Relaxed structures: P63/mmc Ru(10-10) on Fm-3m BaF2(110)

7 cells of Ru(10-10) on 3 of BaF2(110), with [0001] along [1-10]; the film is strained by +2.0% and −2.3% in the plane and +0.4% along its normal. The learned potential PET-MAD placed the film on the substrate, for up to three pairs of terminations. DFT then relaxed up to 6 Å on each side of the interface, with the rest of the substrate held and the rest of the film rigid, and the same atoms of each slab alone.

The interface (27 Ba, 54 F and 70 Ru atoms), relaxed in r2SCAN+rVV10:
151
Lattice="4.3524 0 0 0 18.4657 0 0 0 43.2" pbc="T T F"
Ba 4.351 0 6.849
F 2.176 1.424 6.771
F 2.177 4.73 6.761
Ba 4.351 6.155 6.849
F 2.176 7.579 6.771
F 2.177 10.885 6.761
Ba 4.351 12.31 6.849
F 2.176 13.734 6.771
F 2.177 17.04 6.761
Ba 2.174 3.079 8.826
Ba 2.174 9.234 8.826
Ba 2.174 15.39 8.826
F 0 1.529 8.906
F 4.351 4.629 8.905
F 0 7.684 8.906
F 4.351 10.784 8.905
F 0 13.839 8.906
F 4.351 16.939 8.905
Ba 4.351 0.001 11.1
F 2.175 1.545 11.068
F 2.177 4.61 11.068
Ba 4.351 6.156 11.1
F 2.175 7.7 11.068
F 2.177 10.765 11.068
Ba 4.351 12.311 11.1
F 2.175 13.856 11.068
F 2.177 16.921 11.068
F 0 1.539 13.266
Ba 2.176 3.078 13.266
F 0 4.616 13.266
F 0 7.694 13.266
Ba 2.176 9.233 13.266
F 0 10.772 13.266
F 0 13.849 13.266
Ba 2.176 15.388 13.266
F 0 16.927 13.266
Ba 0 0 15.442
F 2.176 1.539 15.442
F 2.176 4.616 15.442
Ba 0 6.155 15.442
F 2.176 7.694 15.442
F 2.176 10.772 15.442
Ba 0 12.31 15.442
F 2.176 13.849 15.442
F 2.176 16.927 15.442
F 0 1.539 17.619
Ba 2.176 3.078 17.619
F 0 4.616 17.619
F 0 7.694 17.619
Ba 2.176 9.233 17.619
F 0 10.772 17.619
F 0 13.849 17.619
Ba 2.176 15.388 17.619
F 0 16.927 17.619
F 2.177 1.538 19.81
F 2.176 4.628 19.784
Ba 0 6.156 19.753
F 2.176 7.684 19.784
F 2.177 10.774 19.81
Ba 0 12.334 19.8
Ba 0 18.444 19.8
F 2.177 13.879 19.858
F 2.177 16.899 19.858
F 0.001 1.628 21.893
F 0.001 4.624 21.918
F 0.001 7.69 21.918
F 0.001 10.686 21.893
Ba 2.177 3.136 21.99
Ba 2.176 9.177 21.99
F 0.001 13.851 22.014
F 0.001 16.928 22.015
Ba 2.177 15.389 22.152
Ba 0.001 0.181 24.039
Ba 0.001 6.157 24.037
Ba 0.001 12.133 24.039
F 2.178 1.78 24.244
F 2.177 4.707 24.215
F 2.177 7.61 24.216
F 2.178 10.535 24.243
F 2.177 13.532 24.186
F 2.178 17.247 24.187
Ru 2.174 2.171 26.498
Ru 2.176 4.818 26.506
Ru 2.175 7.507 26.505
Ru 2.175 10.154 26.498
Ru 2.176 12.807 26.581
Ru 2.175 15.396 26.598
Ru 2.177 17.985 26.583
Ru 0.001 3.514 27.223
Ru 0.001 8.812 27.223
Ru 0.001 0.885 27.284
Ru 0.001 6.163 27.271
Ru 0 11.442 27.283
Ru 0.001 14.089 27.273
Ru 0.001 16.703 27.274
Ru 2.177 3.519 28.73
Ru 2.177 6.163 28.732
Ru 2.177 8.806 28.729
Ru 2.176 0.89 28.758
Ru 2.177 11.436 28.757
Ru 2.177 14.082 28.792
Ru 2.177 16.71 28.793
Ru 0 2.211 29.541
Ru 0 4.845 29.53
Ru 0 7.481 29.53
Ru 0 10.116 29.54
Ru 0 12.752 29.557
Ru 0 15.396 29.565
Ru 0 18.039 29.557
Ru 2.176 2.21 31.127
Ru 2.177 4.845 31.12
Ru 2.176 7.481 31.12
Ru 2.176 10.115 31.127
Ru 2.176 12.755 31.132
Ru 2.176 15.396 31.143
Ru 2.176 18.036 31.132
Ru 0 0.887 31.89
Ru 0 3.526 31.89
Ru 0 6.163 31.89
Ru 0 8.801 31.89
Ru 0 11.439 31.89
Ru 0 14.077 31.89
Ru 0 16.715 31.89
Ru 2.175 0.885 33.473
Ru 2.175 3.523 33.473
Ru 2.175 6.161 33.473
Ru 2.175 8.799 33.473
Ru 2.175 11.437 33.473
Ru 2.175 14.075 33.473
Ru 2.175 16.713 33.473
Ru 0.002 2.204 34.251
Ru 0.002 4.842 34.251
Ru 0.002 7.48 34.251
Ru 0.002 10.118 34.251
Ru 0.002 12.756 34.251
Ru 0.002 15.394 34.251
Ru 0.002 18.032 34.251
Ru 2.176 2.204 35.773
Ru 2.176 4.841 35.773
Ru 2.176 7.479 35.773
Ru 2.176 10.117 35.773
Ru 2.176 12.755 35.773
Ru 2.176 15.393 35.773
Ru 2.176 18.031 35.773
Ru 4.348 0.885 36.435
Ru 4.348 3.523 36.435
Ru 4.348 6.161 36.435
Ru 4.348 8.799 36.435
Ru 4.348 11.437 36.435
Ru 4.348 14.074 36.435
Ru 4.348 16.712 36.435

The slab of Fm-3m BaF2(110) alone (27 Ba and 54 F atoms), relaxed in r2SCAN+rVV10:
81
Lattice="4.3524 0 0 0 18.4657 0 0 0 30.72" pbc="T T F"
F 2.176 1.424 6.691
F 2.177 4.73 6.68
F 2.176 7.579 6.691
F 2.177 10.885 6.68
F 2.176 13.734 6.691
F 2.177 17.04 6.68
Ba 4.351 0 6.768
Ba 4.351 6.155 6.768
Ba 4.351 12.31 6.768
Ba 2.174 3.079 8.746
Ba 2.174 9.234 8.746
Ba 2.174 15.39 8.746
F 0 1.529 8.825
F 4.351 4.629 8.824
F 0 7.684 8.825
F 4.351 10.784 8.824
F 0 13.839 8.825
F 4.351 16.939 8.824
Ba 4.351 0.001 11.02
F 2.175 1.545 10.988
F 2.177 4.61 10.988
Ba 4.351 6.156 11.02
F 2.175 7.7 10.988
F 2.177 10.765 10.988
Ba 4.351 12.311 11.02
F 2.175 13.856 10.988
F 2.177 16.921 10.988
F 0 1.539 13.186
Ba 2.176 3.078 13.186
F 0 4.616 13.186
F 0 7.694 13.186
Ba 2.176 9.233 13.186
F 0 10.772 13.186
F 0 13.849 13.186
Ba 2.176 15.388 13.186
F 0 16.927 13.186
Ba 0 0 15.362
F 2.176 1.539 15.362
F 2.176 4.616 15.362
Ba 0 6.155 15.362
F 2.176 7.694 15.362
F 2.176 10.772 15.362
Ba 0 12.31 15.362
F 2.176 13.849 15.362
F 2.176 16.927 15.362
F 0 1.539 17.538
Ba 2.176 3.078 17.538
F 0 4.616 17.538
F 0 7.694 17.538
Ba 2.176 9.233 17.538
F 0 10.772 17.538
F 0 13.849 17.538
Ba 2.176 15.388 17.538
F 0 16.927 17.538
Ba 0 0 19.701
F 2.177 1.543 19.731
F 2.178 4.611 19.731
Ba 0.001 6.154 19.701
F 2.177 7.698 19.731
F 2.177 10.766 19.731
Ba 4.351 12.31 19.701
F 2.177 13.853 19.731
F 2.178 16.921 19.731
F 0.002 1.525 21.897
F 0.003 4.628 21.896
F 0.002 7.68 21.897
F 0.002 10.783 21.896
F 0.002 13.835 21.896
F 0.003 16.939 21.896
Ba 2.178 3.076 21.967
Ba 2.177 9.231 21.967
Ba 2.178 15.387 21.966
Ba 0.002 -0.001 23.956
F 2.179 1.435 24.023
F 2.179 4.715 24.025
Ba 0.002 6.153 23.957
F 2.178 7.589 24.023
F 2.179 10.871 24.023
Ba 0.001 12.308 23.956
F 2.178 13.744 24.022
F 2.179 17.027 24.023

The strained slab of P63/mmc Ru(10-10) alone (70 Ru atoms), relaxed in r2SCAN+rVV10:
70
Lattice="4.3524 0 0 0 18.4657 0 0 0 23.04" pbc="T T F"
Ru 2.179 2.209 6.566
Ru 2.179 4.847 6.566
Ru 2.178 7.485 6.566
Ru 2.178 10.123 6.566
Ru 2.179 12.761 6.566
Ru 2.179 15.399 6.566
Ru 2.179 18.037 6.566
Ru 0.004 0.89 7.246
Ru 0.004 3.528 7.246
Ru 0.004 6.166 7.246
Ru 0.004 8.804 7.246
Ru 0.004 11.442 7.246
Ru 0.004 14.08 7.246
Ru 0.004 16.718 7.246
Ru 2.18 0.89 8.788
Ru 2.181 3.528 8.788
Ru 2.181 6.166 8.788
Ru 2.181 8.804 8.788
Ru 2.181 11.442 8.788
Ru 2.18 14.08 8.788
Ru 2.18 16.718 8.788
Ru 0.003 2.209 9.557
Ru 0.003 4.847 9.557
Ru 0.003 7.485 9.557
Ru 0.003 10.123 9.557
Ru 0.003 12.761 9.557
Ru 0.003 15.399 9.557
Ru 0.003 18.037 9.557
Ru 2.179 2.209 11.133
Ru 2.179 4.847 11.133
Ru 2.179 7.485 11.133
Ru 2.179 10.123 11.133
Ru 2.179 12.761 11.133
Ru 2.179 15.399 11.133
Ru 2.179 18.037 11.133
Ru 0.003 0.891 11.9
Ru 0.003 3.529 11.9
Ru 0.003 6.167 11.9
Ru 0.003 8.805 11.9
Ru 0.003 11.443 11.9
Ru 0.003 14.081 11.9
Ru 0.003 16.718 11.9
Ru 2.179 0.888 13.483
Ru 2.179 3.526 13.483
Ru 2.179 6.164 13.483
Ru 2.179 8.802 13.483
Ru 2.179 11.44 13.483
Ru 2.179 14.078 13.483
Ru 2.179 16.716 13.483
Ru 0.005 2.207 14.261
Ru 0.005 4.845 14.261
Ru 0.005 7.483 14.261
Ru 0.005 10.121 14.261
Ru 0.005 12.759 14.261
Ru 0.005 15.397 14.261
Ru 0.005 18.035 14.261
Ru 2.179 2.207 15.783
Ru 2.179 4.845 15.783
Ru 2.179 7.483 15.783
Ru 2.179 10.12 15.783
Ru 2.179 12.758 15.783
Ru 2.179 15.396 15.783
Ru 2.179 18.034 15.783
Ru 4.351 0.888 16.445
Ru 4.351 3.526 16.445
Ru 4.351 6.164 16.445
Ru 4.351 8.802 16.445
Ru 4.351 11.44 16.445
Ru 4.351 14.078 16.445
Ru 4.351 16.716 16.445
